Relaxed structures from a DFT study of interstitial Si in Ni2Si (Pnma)

They can include metastable forms and reference structures, such as a clean host or a free molecule. Learned potentials proposed many of the starting structures, and made any amorphous part.

A periodic cell (Ni96Si49), relaxed in r2SCAN:
145
Lattice="9.8632 0 7.0088 9.8632 0 -7.0088 0 11.0927 -7.0088" pbc="T T T"
Ni 10.01 10.181 -12.536
Ni 8.992 8.302 -10.919
Ni 10.678 6.483 -10.087
Ni 5.758 10.142 -10.101
Ni 10.697 10.168 -10.089
Si 8.397 6.442 -9.714
Si 8.421 10.161 -9.728
Si 13.319 10.155 -9.67
Ni 7.176 8.303 -9.078
Ni 12.106 8.313 -9.065
Ni 9.642 4.681 -8.467
Ni 9.646 8.328 -8.463
Ni 14.587 8.358 -8.472
Ni 4.715 8.316 -8.416
Si 6.02 10.146 -7.869
Si 10.822 2.801 -7.786
Si 5.958 6.469 -7.829
Si 10.879 6.497 -7.808
Si 10.881 10.178 -7.802
Si 15.804 10.174 -7.768
Ni 3.223 10.145 -7.465
Ni 8.267 2.859 -7.384
Ni 8.231 6.486 -7.429
Ni 13.148 6.495 -7.437
Ni 18.13 10.096 -7.384
Ni 8.276 10.158 -7.435
Ni 13.156 10.169 -7.399
Ni 11.397 4.643 -6.587
Ni 6.541 4.654 -6.598
Ni 6.602 8.307 -6.6
Ni 11.493 8.32 -6.592
Ni 16.405 8.301 -6.598
Si 8.714 0.931 -6.24
Si 8.821 4.669 -6.177
Si 13.637 4.663 -6.207
Si 3.774 8.292 -6.207
Si 8.836 8.33 -6.204
Si 13.768 8.298 -6.203
Ni 5.096 10.068 -5.738
Ni 14.993 6.437 -5.577
Ni 5.13 6.518 -5.577
Ni 10.101 10.12 -5.565
Ni 10.01 2.774 -5.527
Ni 10.061 6.502 -5.544
Ni 14.969 10.109 -5.521
Ni 12.479 2.818 -4.993
Ni 17.455 6.442 -4.951
Ni 7.592 6.512 -4.951
Ni 2.616 10.136 -4.993
Ni 12.564 10.101 -4.954
Ni 7.589 10.273 -4.956
Ni 7.565 2.806 -4.95
Ni 2.666 6.483 -4.937
Ni 12.53 6.471 -4.937
Ni 17.428 10.148 -4.95
Si 11.25 0.931 -4.292
Si 11.265 4.637 -4.298
Si 16.209 4.553 -4.315
Si 6.358 4.665 -4.314
Si 1.402 8.317 -4.298
Si 11.279 8.299 -4.303
Si 16.221 8.29 -4.314
Si 6.346 8.402 -4.315
Si 6.403 0.931 -4.196
Ni 8.979 0.931 -3.947
Ni 13.605 0.931 -3.873
Ni 13.944 4.606 -3.925
Ni 4.102 4.667 -3.903
Ni 8.992 4.653 -3.91
Ni 4.081 8.349 -3.925
Ni 13.965 8.288 -3.903
Ni 9.004 8.358 -3.923
Ni 15.6 2.605 -3.149
Ni 5.758 2.812 -3.092
Ni 10.696 2.787 -3.08
Ni 15.648 6.432 -3.1
Ni 5.785 6.522 -3.1
Ni 10.678 6.471 -3.078
Ni 10.824 10.158 -3.079
Ni 5.736 10.35 -3.149
Si 3.491 2.797 -2.709
Si 8.421 2.793 -2.72
Si 13.319 2.799 -2.661
Si 3.517 6.5 -2.699
Si 8.396 6.513 -2.705
Si 13.38 6.455 -2.699
Si 13.355 10.157 -2.709
Si 18.444 2.78 -2.636
Si 8.581 10.175 -2.636
Ni 7.21 0.931 -2.088
Ni 17.034 4.544 -2.094
Ni 12.106 4.641 -2.056
Ni 7.176 4.651 -2.069
Ni 7.17 8.411 -2.094
Ni 2.277 0.931 -1.959
Ni 12.061 0.931 -1.98
Ni 2.259 4.67 -2.043
Ni 12.122 8.284 -2.043
Ni 9.638 0.931 -1.48
Ni 17.091 0.931 -1.481
Ni 9.646 4.626 -1.455
Ni 14.587 4.597 -1.463
Ni 9.642 8.273 -1.458
Ni 4.728 0.931 -1.444
Ni 14.54 0.931 -1.419
Ni 4.715 4.639 -1.407
Si 6.019 2.808 -0.861
Si 10.881 2.777 -0.794
Si 15.804 2.781 -0.76
Si 5.958 6.486 -0.82
Si 10.879 6.457 -0.8
Si 10.821 10.153 -0.777
Ni 3.223 2.81 -0.456
Ni 8.276 2.797 -0.427
Ni 13.156 2.785 -0.39
Ni 8.231 6.468 -0.42
Ni 13.148 6.459 -0.428
Ni 6.64 0.931 0.255
Ni 1.499 0.931 0.437
Ni 6.602 4.647 0.409
Ni 11.493 4.635 0.416
Ni 11.397 8.311 0.422
Ni 11.445 0.931 0.472
Ni 16.219 0.931 0.625
Si 3.725 0.931 0.713
Si 8.903 0.931 0.749
Si 13.743 0.931 0.825
Si 8.836 4.624 0.805
Si 13.768 4.657 0.805
Si 8.821 8.285 0.831
Ni 5.096 2.886 1.271
Ni 10.101 2.835 1.444
Ni 14.969 2.845 1.488
Ni 10.061 6.453 1.464
Ni 7.589 2.682 2.053
Ni 12.564 2.853 2.055
Si 5.646 0.931 2.153
Si 11.279 4.655 2.706
Si 11.632 0.931 2.776
Ni 9.439 0.931 2.953
Ni 13.973 0.931 3.102
Ni 9.004 4.597 3.086
Si 7.366 0.931 3.478
Ni 10.825 2.796 3.929
Ni 9.658 0.931 5.552
